Relaxed structures from a DFT study of F on C's site at the C core of the basal 90° Shockley partial in SiC (P63mc)

They can include metastable forms and reference structures, such as a clean host or a free molecule. Learned potentials proposed many of the starting structures, and made any amorphous part.

The defect in the dipole's cell (C447FSi448, charge +1), relaxed in r2SCAN:
896
Lattice="19.5527 -20.1928 -1.5565 17.7566 20.1928 1.5522 0 0 12.3107" pbc="T T T"
Si 8.984 -2.374 -0.185
C 8.89 -5.492 -0.059
Si 5.391 -4.842 -0.05
C 5.458 -2.947 -0.061
C 17.576 -17.965 -0.021
Si 19.363 -17.34 -0.017
C 19.453 -15.449 -0.016
Si 15.936 -14.794 -0.016
Si 21.239 -14.822 -0.016
C 15.969 -12.904 -0.014
C 21.283 -12.923 -0.015
Si 14.205 -12.274 -0.013
Si 19.51 -12.286 -0.014
Si 24.854 -12.312 -0.019
C 14.205 -10.401 -0.013
C 19.521 -10.396 -0.012
C 24.866 -10.403 -0.014
Si 12.43 -9.79 -0.014
Si 17.742 -9.764 -0.011
Si 23.084 -9.756 -0.012
Si 28.433 -9.763 -0.015
C 12.413 -7.916 -0.017
C 17.722 -7.873 -0.008
C 23.077 -7.847 -0.009
C 28.442 -7.834 -0.009
Si 8.885 -7.349 -0.034
Si 14.173 -7.282 -0.01
Si 19.491 -7.241 -0.008
Si 24.858 -7.199 -0.008
Si 30.233 -7.207 -0.018
C 14.132 -5.405 -0.004
C 19.438 -5.351 -0.005
C 24.83 -5.287 -0.003
C 30.26 -5.29 -0.023
Si 10.652 -4.885 -0.014
Si 15.877 -4.748 -0.002
Si 21.203 -4.706 -0.007
Si 32.079 -4.69 -0.016
Si 26.618 -4.619 0.03
C 10.652 -3.055 0.005
C 15.776 -2.857 0.007
C 21.088 -2.811 -0.009
C 32.162 -2.784 -0.022
Si 3.748 -2.253 -0.027
Si 13.992 -2.253 0.013
Si 19.268 -2.197 -0.001
Si 24.642 -2.115 0.012
Si 30.372 -2.108 -0.032
C 13.787 -0.366 0.035
C 3.934 -0.346 -0.014
C 19.058 -0.312 0.002
C 36.007 -0.304 -0.012
C 26.564 -2.685 0.09
Si 11.992 0.228 0.087
Si 27.168 0.538 0.37
F 6.297 -0.661 1.2
Si 9.396 0.186 1.314
C 8.082 -2.972 1.376
Si 25.078 0.536 1.404
C 8.965 2.086 1.438
C 20.23 -17.979 1.524
Si 22.032 -17.358 1.529
C 22.119 -15.468 1.524
C 16.804 -15.432 1.522
Si 23.919 -14.854 1.519
Si 18.58 -14.806 1.521
C 13.325 -12.881 1.526
C 18.622 -12.912 1.524
C 23.954 -12.946 1.521
Si 16.855 -12.28 1.524
Si 22.178 -12.295 1.523
C 11.549 -10.408 1.526
C 16.86 -10.398 1.526
C 22.192 -10.397 1.526
C 27.54 -10.412 1.523
Si 9.773 -9.805 1.523
Si 15.084 -9.775 1.527
Si 20.408 -9.762 1.527
Si 25.761 -9.756 1.525
C 9.765 -7.938 1.511
C 15.064 -7.893 1.528
C 20.392 -7.863 1.53
C 25.762 -7.834 1.53
Si 11.534 -7.325 1.528
Si 16.825 -7.256 1.531
Si 22.168 -7.226 1.53
Si 27.548 -7.189 1.534
C 11.512 -5.465 1.533
C 6.261 -5.434 1.503
C 16.774 -5.371 1.536
C 22.12 -5.332 1.533
C 27.557 -5.269 1.546
Si 8.046 -4.864 1.461
Si 13.247 -4.787 1.535
Si 18.528 -4.725 1.535
Si 23.892 -4.676 1.534
Si 29.383 -4.657 1.53
C 2.891 -2.862 1.528
C 18.414 -2.833 1.538
C 23.776 -2.782 1.536
C 29.454 -2.759 1.53
Si 6.353 -2.534 1.46
Si 11.402 -2.311 1.544
Si 16.612 -2.216 1.548
Si 21.939 -2.175 1.535
Si 33.113 -2.174 1.521
C 1.35 -0.317 1.545
C 21.694 -0.292 1.533
C 33.358 -0.281 1.495
Si 3.146 0.312 1.55
Si 19.895 0.329 1.544
Si 35.156 0.337 1.517
Si 29.923 0.395 1.521
C 3.348 2.191 1.541
C 19.726 2.221 1.545
Si 5.167 2.784 1.542
Si 10.758 2.752 1.529
Si 21.469 2.866 1.541
Si 31.854 2.895 1.539
C 5.251 4.678 1.536
C 10.688 4.655 1.539
C 16.068 4.712 1.546
C 21.396 4.751 1.545
C 31.919 4.78 1.539
Si 7.06 5.299 1.517
Si 12.472 5.314 1.545
Si 17.839 5.355 1.544
Si 28.425 5.459 1.546
C 7.077 7.22 1.531
C 12.443 7.225 1.543
C 17.798 7.252 1.543
C 23.119 7.286 1.546
C 28.425 7.324 1.541
Si 10.655 7.852 1.54
Si 16.013 7.869 1.544
Si 21.342 7.888 1.543
Si 26.651 7.917 1.547
C 10.657 9.77 1.542
C 16.007 9.765 1.543
C 21.329 9.769 1.54
C 26.644 9.78 1.538
Si 14.229 10.401 1.543
Si 19.556 10.394 1.54
Si 24.868 10.385 1.538
C 14.251 12.308 1.544
C 19.569 12.286 1.538
C 24.867 12.257 1.531
Si 16.038 12.928 1.542
Si 21.341 12.891 1.534
C 16.094 14.824 1.543
C 21.378 14.777 1.53
Si 17.886 15.448 1.54
C 18.002 17.347 1.544
Si 16.249 17.993 1.544
C 13.172 -2.898 1.55
Si 27.66 -2.093 1.605
C 11.176 -0.424 1.603
C 16.393 -0.331 1.565
Si 14.57 0.283 1.593
C 14.382 2.177 1.56
C 30.081 2.289 1.555
C 24.91 2.388 1.551
Si 16.155 2.821 1.552
Si 26.661 2.992 1.6
C 26.664 4.849 1.572
Si 23.147 5.405 1.55
C 28.155 -0.239 1.735
C 8.464 -0.52 2.716
Si 8.886 -7.334 3.044
C 8.881 -5.468 3.021
Si 8.828 -2.306 2.958
Si 24.682 -2.119 3.045
C 24.41 -0.237 3.001
C 30.818 -0.249 3.011
Si 32.559 0.361 3.046
Si 7.98 2.721 2.993
C 7.961 4.637 3.037
C 17.572 -17.963 3.057
Si 19.36 -17.337 3.059
C 19.45 -15.447 3.06
Si 15.946 -14.78 3.062
Si 21.237 -14.82 3.06
C 15.976 -12.896 3.064
C 21.281 -12.921 3.061
Si 14.207 -12.276 3.066
Si 19.509 -12.286 3.063
Si 24.856 -12.312 3.058
C 14.207 -10.403 3.066
C 19.52 -10.396 3.066
C 24.867 -10.402 3.063
Si 12.433 -9.794 3.064
Si 17.741 -9.766 3.067
Si 23.085 -9.756 3.065
Si 28.433 -9.761 3.065
C 12.419 -7.926 3.061
C 17.72 -7.874 3.069
C 23.077 -7.847 3.068
C 28.441 -7.833 3.074
Si 14.175 -7.283 3.066
Si 19.49 -7.241 3.07
Si 24.859 -7.2 3.068
Si 30.234 -7.207 3.074
C 14.135 -5.407 3.07
C 19.436 -5.352 3.073
C 24.832 -5.29 3.069
C 30.262 -5.29 3.081
Si 5.417 -4.816 3.06
Si 10.63 -4.829 3.057
Si 15.877 -4.746 3.075
Si 21.2 -4.708 3.072
Si 32.085 -4.698 3.07
Si 26.621 -4.621 3.075
C 5.523 -2.893 3.052
C 10.584 -2.95 3.071
C 15.773 -2.853 3.085
C 21.081 -2.816 3.073
C 32.181 -2.802 3.073
C 26.572 -2.689 3.077
Si 3.794 -2.24 3.063
Si 13.983 -2.248 3.096
Si 19.265 -2.199 3.078
Si 30.41 -2.112 3.066
C 4.071 -0.341 3.069
C 19.047 -0.315 3.077
C 36.002 -0.301 3.066
Si 0.5 0.325 3.082
Si 17.248 0.311 3.092
Si 22.554 0.36 3.051
C 6.102 2.118 3.05
C 11.661 2.116 3.103
C 17.071 2.205 3.088
C 22.354 2.248 3.083
C 32.708 2.256 3.071
C 27.525 2.378 3.146
Si 13.455 2.78 3.1
Si 18.826 2.844 3.082
Si 24.07 2.931 3.101
Si 34.48 2.873 3.069
Si 29.274 3 3.09
C 13.377 4.68 3.087
C 18.741 4.731 3.082
C 24.03 4.803 3.1
C 29.299 4.852 3.08
Si 9.767 5.28 3.074
Si 15.158 5.334 3.086
Si 20.501 5.374 3.083
Si 25.782 5.446 3.106
Si 31.068 5.438 3.078
C 9.759 7.206 3.079
C 15.122 7.239 3.083
C 20.463 7.265 3.082
C 25.769 7.314 3.089
Si 7.98 7.861 3.072
Si 13.334 7.86 3.084
Si 18.683 7.878 3.081
Si 23.994 7.905 3.084
Si 29.309 7.92 3.081
C 13.332 9.767 3.083
C 18.672 9.767 3.08
C 23.984 9.775 3.077
Si 11.553 10.418 3.081
Si 16.898 10.399 3.081
Si 22.212 10.392 3.078
C 11.568 12.342 3.084
C 16.919 12.299 3.08
C 22.219 12.279 3.073
Si 18.698 12.917 3.078
Si 23.994 12.872 3.068
Si 13.365 12.95 3.081
C 18.754 14.811 3.078
C 13.411 14.851 3.081
Si 20.535 15.426 3.074
Si 15.219 15.466 3.081
C 15.327 17.366 3.081
Si 18.904 17.979 3.085
C 13.701 -0.367 3.154
Si 11.819 0.213 3.209
Si 5.85 0.298 3.318
Si 27.873 0.565 3.44
Si 8.427 0.216 4.378
C 8.073 -3.003 4.522
Si 29.966 0.541 4.468
C 8.809 2.091 4.54
C 20.229 -17.978 4.593
Si 22.031 -17.355 4.6
C 22.118 -15.464 4.595
C 16.802 -15.433 4.6
Si 18.579 -14.806 4.6
Si 23.917 -14.847 4.595
C 13.322 -12.888 4.605
C 18.622 -12.912 4.602
C 23.954 -12.941 4.595
Si 16.855 -12.279 4.604
Si 22.177 -12.293 4.599
C 11.549 -10.408 4.603
C 16.86 -10.397 4.606
C 22.191 -10.395 4.603
C 27.538 -10.411 4.601
Si 9.774 -9.806 4.597
Si 15.084 -9.774 4.605
Si 20.409 -9.76 4.605
Si 25.76 -9.754 4.603
C 9.766 -7.941 4.582
C 15.063 -7.891 4.607
C 20.393 -7.86 4.608
C 25.76 -7.832 4.608
Si 11.532 -7.324 4.592
Si 16.825 -7.255 4.609
Si 22.17 -7.223 4.608
Si 27.544 -7.179 4.613
C 11.511 -5.461 4.59
C 6.262 -5.449 4.59
C 16.773 -5.371 4.613
C 22.126 -5.326 4.61
C 27.534 -5.245 4.624
Si 8.032 -4.861 4.564
Si 13.252 -4.798 4.611
Si 18.528 -4.726 4.613
Si 23.904 -4.669 4.607
Si 29.337 -4.605 4.607
C 2.904 -2.857 4.602
C 13.187 -2.918 4.625
C 18.413 -2.834 4.617
C 23.81 -2.766 4.599
C 29.336 -2.631 4.602
Si 11.42 -2.369 4.642
Si 6.41 -2.287 4.625
Si 16.614 -2.217 4.624
Si 21.95 -2.172 4.605
Si 33.124 -2.174 4.602
C 1.383 -0.317 4.615
C 16.408 -0.331 4.632
C 21.694 -0.293 4.582
C 33.359 -0.282 4.6
Si 19.893 0.328 4.605
Si 35.154 0.339 4.606
Si 25.118 0.388 4.6
C 3.374 2.188 4.622
C 14.399 2.18 4.633
C 19.72 2.221 4.62
C 24.957 2.286 4.632
C 30.139 2.391 4.618
Si 10.695 2.69 4.619
Si 5.201 2.786 4.642
Si 16.163 2.824 4.627
Si 21.462 2.866 4.619
Si 31.888 2.938 4.612
C 10.66 4.622 4.621
C 5.262 4.681 4.611
C 16.073 4.714 4.623
C 21.393 4.753 4.621
C 26.662 4.835 4.647
C 31.939 4.81 4.615
Si 7.072 5.295 4.595
Si 12.457 5.298 4.623
Si 17.841 5.357 4.622
Si 23.14 5.418 4.626
Si 28.424 5.449 4.629
C 7.081 7.219 4.608
C 12.437 7.216 4.621
C 17.8 7.253 4.62
C 23.115 7.294 4.623
C 28.425 7.318 4.622
Si 10.655 7.855 4.618
Si 16.014 7.87 4.621
Si 21.34 7.892 4.62
Si 26.651 7.916 4.625
C 10.658 9.772 4.62
C 16.007 9.766 4.62
C 21.328 9.772 4.617
C 26.643 9.779 4.615
Si 14.229 10.404 4.62
Si 19.558 10.398 4.618
Si 24.869 10.388 4.614
C 14.251 12.312 4.62
C 19.574 12.293 4.616
C 24.868 12.264 4.607
Si 16.039 12.93 4.619
Si 21.349 12.901 4.614
C 16.095 14.826 4.619
C 21.396 14.793 4.611
Si 17.889 15.45 4.618
C 18.005 17.35 4.621
Si 16.249 17.995 4.621
Si 27.378 -2.064 4.672
Si 3.205 0.303 4.652
Si 14.599 0.286 4.652
Si 26.667 2.974 4.674
C 6.643 -0.399 4.783
C 26.894 -0.232 4.798
C 11.034 -0.541 4.877
C 9.507 -0.551 5.618
Si 8.989 -2.382 6.003
C 17.575 -17.965 6.13
Si 19.361 -17.338 6.132
C 19.452 -15.448 6.136
Si 15.936 -14.794 6.139
Si 21.238 -14.818 6.136
C 15.97 -12.904 6.141
C 21.283 -12.92 6.139
Si 14.205 -12.274 6.142
Si 19.51 -12.285 6.14
Si 24.853 -12.309 6.136
C 14.205 -10.401 6.143
C 19.521 -10.395 6.143
C 24.865 -10.4 6.141
Si 12.43 -9.791 6.142
Si 17.742 -9.764 6.144
Si 23.083 -9.755 6.143
Si 28.433 -9.762 6.141
C 12.413 -7.917 6.139
C 17.721 -7.872 6.147
C 23.076 -7.846 6.146
C 28.441 -7.833 6.147
Si 8.886 -7.354 6.121
Si 14.173 -7.283 6.147
Si 19.49 -7.24 6.147
Si 24.858 -7.199 6.147
Si 30.233 -7.207 6.137
C 8.893 -5.505 6.097
C 30.26 -5.289 6.132
Si 10.651 -4.89 6.145
Si 5.409 -4.812 6.129
Si 21.202 -4.706 6.148
Si 32.079 -4.69 6.139
C 5.492 -2.923 6.126
C 21.087 -2.811 6.147
C 32.161 -2.784 6.132
Si 30.372 -2.108 6.122
C 24.233 -0.261 6.104
C 36.015 -0.303 6.133
C 30.639 -0.216 6.074
Si 0.501 0.324 6.146
Si 22.49 0.351 6.131
Si 32.49 0.372 6.116
C 32.695 2.257 6.149
Si 7.965 2.731 6.113
Si 34.475 2.87 6.149
C 7.96 4.648 6.138
Si 23.993 12.869 6.148
C 14.132 -5.406 6.153
C 19.438 -5.351 6.15
C 24.83 -5.287 6.152
Si 15.877 -4.748 6.154
Si 26.618 -4.619 6.186
C 10.661 -3.061 6.166
C 15.777 -2.857 6.164
C 26.564 -2.685 6.245
Si 13.994 -2.254 6.17
Si 3.792 -2.237 6.156
Si 19.268 -2.197 6.154
Si 24.642 -2.115 6.168
C 13.793 -0.366 6.198
C 4.056 -0.342 6.218
C 19.058 -0.312 6.157
Si 17.244 0.311 6.173
C 6.1 2.145 6.193
C 11.694 2.12 6.161
C 17.069 2.204 6.169
C 22.345 2.247 6.153
C 27.513 2.355 6.225
Si 13.471 2.795 6.165
Si 18.826 2.841 6.162
Si 24.065 2.935 6.154
Si 29.266 2.948 6.173
C 13.384 4.689 6.163
C 18.741 4.73 6.161
C 24.027 4.805 6.158
C 29.292 4.821 6.166
Si 9.765 5.286 6.154
Si 15.163 5.339 6.161
Si 20.501 5.373 6.161
Si 25.782 5.444 6.179
Si 31.061 5.426 6.156
C 9.76 7.211 6.156
C 15.124 7.241 6.159
C 20.463 7.264 6.159
C 25.769 7.313 6.166
Si 7.979 7.864 6.15
Si 13.336 7.86 6.158
Si 18.683 7.879 6.159
Si 23.994 7.905 6.161
Si 29.31 7.921 6.158
C 13.334 9.765 6.158
C 18.673 9.768 6.157
C 23.984 9.775 6.154
Si 11.555 10.414 6.159
Si 16.898 10.399 6.158
Si 22.212 10.392 6.155
C 11.574 12.331 6.162
C 16.919 12.3 6.157
C 22.219 12.276 6.151
Si 13.368 12.948 6.161
Si 18.7 12.919 6.156
C 13.417 14.848 6.163
C 18.757 14.813 6.154
Si 20.541 15.433 6.154
Si 15.222 15.465 6.159
C 15.334 17.364 6.159
Si 18.917 17.979 6.158
Si 12.003 0.227 6.255
Si 5.93 0.253 6.328
Si 27.168 0.538 6.525
Si 9.432 0.204 7.407
C 8.073 -3.031 7.534
Si 8.033 -4.88 7.616
C 33.356 -0.281 7.645
Si 25.078 0.536 7.559
C 8.971 2.096 7.594
C 20.22 -17.979 7.673
Si 22.021 -17.351 7.671
C 22.114 -15.462 7.676
C 16.805 -15.433 7.677
Si 18.581 -14.807 7.676
Si 23.913 -14.845 7.673
C 13.325 -12.882 7.681
C 18.623 -12.912 7.679
C 23.952 -12.939 7.677
Si 16.855 -12.28 7.679
Si 22.176 -12.293 7.679
C 11.549 -10.41 7.682
C 16.86 -10.398 7.682
C 22.191 -10.395 7.682
C 27.539 -10.411 7.68
Si 9.774 -9.807 7.678
Si 15.084 -9.776 7.683
Si 20.408 -9.761 7.683
Si 25.76 -9.755 7.681
C 9.766 -7.942 7.667
C 15.064 -7.893 7.684
C 20.392 -7.862 7.686
C 25.762 -7.834 7.685
Si 11.533 -7.326 7.684
Si 16.825 -7.256 7.687
Si 22.168 -7.225 7.686
Si 27.548 -7.189 7.69
C 6.257 -5.457 7.663
C 11.512 -5.465 7.692
C 16.774 -5.371 7.692
C 22.12 -5.331 7.688
C 27.557 -5.269 7.701
Si 13.247 -4.787 7.692
Si 18.529 -4.726 7.69
Si 23.892 -4.676 7.689
Si 29.383 -4.657 7.685
C 2.882 -2.872 7.678
C 13.174 -2.897 7.71
C 18.415 -2.833 7.694
C 23.776 -2.782 7.692
C 29.454 -2.759 7.685
Si 6.377 -2.363 7.675
Si 11.407 -2.311 7.7
Si 16.614 -2.216 7.704
Si 21.94 -2.175 7.69
Si 33.112 -2.174 7.673
C 1.333 -0.316 7.689
C 16.397 -0.331 7.722
C 21.694 -0.292 7.688
Si 3.132 0.307 7.7
Si 19.895 0.329 7.699
Si 35.152 0.337 7.663
Si 29.924 0.395 7.675
C 3.346 2.197 7.694
C 14.386 2.178 7.717
C 19.726 2.221 7.7
C 30.081 2.289 7.71
C 24.91 2.388 7.707
Si 5.173 2.809 7.697
Si 10.76 2.76 7.688
Si 16.157 2.822 7.708
Si 21.469 2.866 7.697
Si 31.855 2.895 7.694
C 5.246 4.702 7.691
C 10.69 4.661 7.696
C 16.069 4.713 7.702
C 21.396 4.751 7.7
C 26.664 4.848 7.727
C 31.92 4.78 7.694
Si 7.057 5.312 7.671
Si 12.473 5.317 7.701
Si 17.84 5.356 7.7
Si 23.147 5.405 7.705
Si 28.425 5.459 7.701
C 7.077 7.23 7.686
C 12.444 7.227 7.699
C 17.799 7.252 7.698
C 23.119 7.285 7.7
C 28.425 7.324 7.696
Si 10.656 7.855 7.697
Si 16.014 7.87 7.699
Si 21.342 7.888 7.698
Si 26.651 7.917 7.702
C 10.658 9.772 7.698
C 16.007 9.766 7.697
C 21.329 9.768 7.694
C 26.644 9.78 7.692
Si 14.229 10.402 7.698
Si 19.558 10.396 7.695
Si 24.868 10.384 7.692
C 14.251 12.309 7.699
C 19.572 12.289 7.694
C 24.867 12.255 7.684
Si 16.039 12.929 7.697
Si 21.347 12.898 7.691
C 16.096 14.824 7.696
C 21.39 14.784 7.688
Si 17.889 15.449 7.694
C 18.007 17.348 7.693
Si 16.254 17.994 7.694
Si 27.66 -2.093 7.761
C 11.178 -0.42 7.787
Si 14.578 0.285 7.752
Si 26.661 2.992 7.756
C 6.757 -0.528 7.921
C 28.155 -0.239 7.891
C 8.279 -0.528 8.654
Si 8.813 -2.36 9.072
Si 7.945 2.722 9.136
C 17.571 -17.965 9.214
Si 19.358 -17.339 9.214
C 19.45 -15.449 9.216
Si 15.947 -14.781 9.217
Si 21.236 -14.819 9.216
C 15.977 -12.897 9.22
C 21.281 -12.921 9.218
Si 14.208 -12.276 9.222
Si 19.509 -12.286 9.219
Si 24.855 -12.313 9.215
C 14.207 -10.404 9.222
C 19.52 -10.396 9.222
C 24.867 -10.403 9.22
Si 12.433 -9.795 9.22
Si 17.741 -9.766 9.222
Si 23.084 -9.757 9.221
Si 28.433 -9.762 9.221
C 12.419 -7.927 9.218
C 17.721 -7.874 9.225
C 23.077 -7.847 9.224
C 28.441 -7.833 9.229
Si 8.885 -7.342 9.201
Si 14.176 -7.284 9.222
Si 19.49 -7.241 9.225
Si 24.859 -7.2 9.224
Si 30.234 -7.207 9.23
C 8.879 -5.48 9.179
C 14.135 -5.406 9.226
C 19.436 -5.353 9.229
C 24.832 -5.29 9.225
C 30.262 -5.29 9.237
Si 5.403 -4.828 9.205
Si 10.622 -4.833 9.211
Si 15.877 -4.746 9.231
Si 21.201 -4.708 9.227
Si 32.086 -4.698 9.225
Si 26.621 -4.621 9.23
C 5.482 -2.947 9.209
C 10.575 -2.938 9.226
C 15.774 -2.853 9.241
C 21.082 -2.816 9.228
C 32.182 -2.802 9.227
C 26.572 -2.689 9.233
Si 3.771 -2.252 9.213
Si 19.266 -2.199 9.234
Si 24.682 -2.119 9.2
Si 30.41 -2.112 9.221
C 3.952 -0.35 9.237
C 19.049 -0.315 9.233
C 35.983 -0.302 9.214
C 24.41 -0.237 9.157
C 30.819 -0.249 9.165
Si 0.47 0.324 9.221
Si 17.252 0.312 9.249
Si 22.554 0.36 9.206
Si 32.561 0.361 9.2
C 6.058 2.131 9.217
C 17.072 2.205 9.244
C 22.354 2.248 9.238
C 32.709 2.255 9.226
Si 18.827 2.844 9.238
Si 34.481 2.871 9.223
Si 29.275 2.999 9.245
C 7.952 4.64 9.189
C 13.379 4.682 9.242
C 18.742 4.732 9.238
C 29.299 4.852 9.235
Si 9.761 5.279 9.228
Si 15.16 5.336 9.242
Si 20.501 5.374 9.238
Si 31.068 5.437 9.234
C 9.757 7.206 9.234
C 15.122 7.239 9.238
C 20.463 7.264 9.236
C 25.77 7.314 9.245
Si 7.979 7.862 9.229
Si 13.334 7.86 9.239
Si 18.683 7.878 9.236
Si 23.994 7.904 9.239
Si 29.31 7.919 9.236
C 13.332 9.767 9.238
C 18.672 9.766 9.234
C 23.984 9.772 9.232
Si 11.553 10.418 9.238
Si 16.898 10.398 9.236
Si 22.211 10.389 9.232
C 11.568 12.342 9.239
C 16.918 12.298 9.235
C 22.217 12.272 9.229
Si 13.365 12.95 9.236
Si 18.697 12.916 9.233
Si 23.991 12.865 9.223
C 18.751 14.808 9.232
C 13.41 14.851 9.235
Si 20.533 15.424 9.228
Si 15.218 15.466 9.234
C 15.326 17.365 9.231
Si 18.903 17.978 9.234
Si 13.986 -2.247 9.253
C 13.71 -0.364 9.313
Si 5.746 0.244 9.26
C 11.667 2.121 9.259
C 27.525 2.378 9.302
Si 13.459 2.784 9.256
Si 24.07 2.931 9.256
C 24.03 4.803 9.255
Si 25.782 5.446 9.261
Si 11.835 0.222 9.372
Si 27.873 0.565 9.596
Si 8.337 0.214 10.47
Si 29.968 0.54 10.624
C 9.766 -7.941 10.741
Si 11.532 -7.323 10.748
C 6.256 -5.466 10.738
C 11.509 -5.458 10.743
Si 8.022 -4.869 10.711
C 8.05 -3.004 10.661
C 2.871 -2.872 10.749
Si 6.365 -2.319 10.729
C 21.694 -0.292 10.737
C 8.788 2.074 10.671
Si 7.064 5.289 10.749
C 20.225 -17.98 10.753
Si 22.023 -17.355 10.753
C 22.116 -15.466 10.754
C 16.803 -15.435 10.756
Si 23.915 -14.852 10.754
Si 18.58 -14.808 10.757
C 13.322 -12.888 10.76
C 18.622 -12.913 10.758
C 23.953 -12.945 10.754
Si 16.855 -12.28 10.76
Si 22.177 -12.295 10.757
C 11.549 -10.409 10.759
C 16.86 -10.397 10.761
C 22.191 -10.397 10.759
C 27.538 -10.414 10.757
Si 9.774 -9.807 10.754
Si 15.085 -9.774 10.761
Si 20.409 -9.761 10.76
Si 25.761 -9.755 10.759
C 15.064 -7.891 10.762
C 20.394 -7.861 10.763
C 25.761 -7.833 10.763
Si 16.825 -7.256 10.764
Si 22.17 -7.223 10.763
Si 27.544 -7.18 10.768
C 16.774 -5.371 10.769
C 22.126 -5.326 10.765
C 27.534 -5.245 10.78
Si 13.252 -4.797 10.765
Si 18.528 -4.726 10.769
Si 23.904 -4.669 10.763
Si 29.338 -4.605 10.762
C 13.182 -2.916 10.779
C 18.414 -2.834 10.773
C 23.81 -2.766 10.755
C 29.337 -2.631 10.757
Si 11.416 -2.36 10.796
Si 16.616 -2.216 10.78
Si 21.951 -2.172 10.76
Si 33.123 -2.175 10.758
Si 27.379 -2.064 10.827
C 6.56 -0.419 10.797
C 1.311 -0.319 10.763
C 16.412 -0.33 10.787
C 33.358 -0.283 10.757
Si 3.09 0.306 10.753
Si 14.605 0.287 10.809
Si 19.894 0.328 10.761
Si 35.151 0.337 10.764
Si 25.118 0.387 10.755
C 3.344 2.191 10.768
C 14.401 2.181 10.789
C 19.721 2.221 10.776
C 24.957 2.286 10.788
C 30.139 2.391 10.773
Si 10.691 2.683 10.769
Si 5.175 2.795 10.755
Si 16.165 2.825 10.783
Si 21.463 2.866 10.774
Si 31.889 2.937 10.768
Si 26.667 2.974 10.829
C 10.653 4.616 10.774
C 5.25 4.685 10.771
C 16.073 4.715 10.779
C 21.393 4.753 10.777
C 26.662 4.835 10.803
C 31.94 4.809 10.77
Si 12.454 5.295 10.778
Si 17.842 5.357 10.777
Si 23.14 5.418 10.782
Si 28.425 5.448 10.784
C 7.079 7.215 10.764
C 12.435 7.214 10.776
C 17.8 7.253 10.775
C 23.115 7.293 10.778
C 28.426 7.317 10.777
Si 10.652 7.852 10.774
Si 16.014 7.87 10.776
Si 21.339 7.89 10.775
Si 26.652 7.915 10.781
C 10.657 9.77 10.776
C 16.007 9.765 10.775
C 21.327 9.769 10.772
C 26.644 9.777 10.771
Si 14.229 10.403 10.775
Si 19.556 10.394 10.773
Si 24.87 10.383 10.769
C 14.25 12.311 10.775
C 19.569 12.286 10.772
C 24.868 12.255 10.761
Si 16.037 12.928 10.774
Si 21.343 12.892 10.767
C 16.091 14.824 10.773
C 21.384 14.776 10.765
Si 17.883 15.447 10.769
C 17.993 17.347 10.769
Si 16.241 17.994 10.771
C 11.014 -0.531 11.014
C 26.894 -0.232 10.953
C 9.458 -0.555 11.709
C 30.64 -0.216 12.231
Si 5.661 0.292 12.154
C 24.234 -0.261 12.259
Si 0.487 0.323 12.311
Si 17.245 0.311 12.329
Si 22.49 0.351 12.287
Si 32.492 0.371 12.275
C 6.064 2.099 12.333
C 11.69 2.121 12.311
C 17.07 2.204 12.325
C 22.345 2.247 12.309
C 32.696 2.256 12.306
Si 7.959 2.698 12.259
Si 13.469 2.794 12.318
Si 18.827 2.841 12.318
Si 24.065 2.935 12.31
Si 29.266 2.948 12.328
Si 34.476 2.869 12.307
C 7.949 4.622 12.29
C 13.383 4.687 12.317
C 18.741 4.73 12.317
C 24.027 4.805 12.314
C 29.292 4.821 12.321
Si 9.759 5.274 12.308
Si 15.162 5.338 12.316
Si 20.501 5.373 12.316
Si 25.782 5.444 12.335
Si 31.061 5.426 12.312
C 9.756 7.203 12.312
C 15.124 7.24 12.315
C 20.463 7.264 12.315
C 25.769 7.312 12.321
Si 7.978 7.859 12.306
Si 13.335 7.858 12.313
Si 18.683 7.877 12.315
Si 23.994 7.904 12.317
Si 29.31 7.921 12.314
C 13.333 9.764 12.313
C 18.671 9.765 12.313
C 23.984 9.773 12.31
Si 11.555 10.413 12.314
Si 16.897 10.397 12.314
Si 22.211 10.388 12.31
C 11.574 12.33 12.317
C 16.916 12.297 12.313
C 22.216 12.27 12.307
Si 13.367 12.947 12.317
Si 18.694 12.914 12.31
Si 23.991 12.858 12.299
C 13.416 14.847 12.318
C 18.746 14.807 12.309
Si 20.526 15.42 12.3
Si 15.221 15.465 12.314
C 15.332 17.364 12.316
Si 18.89 17.976 12.308
C 27.513 2.355 12.381
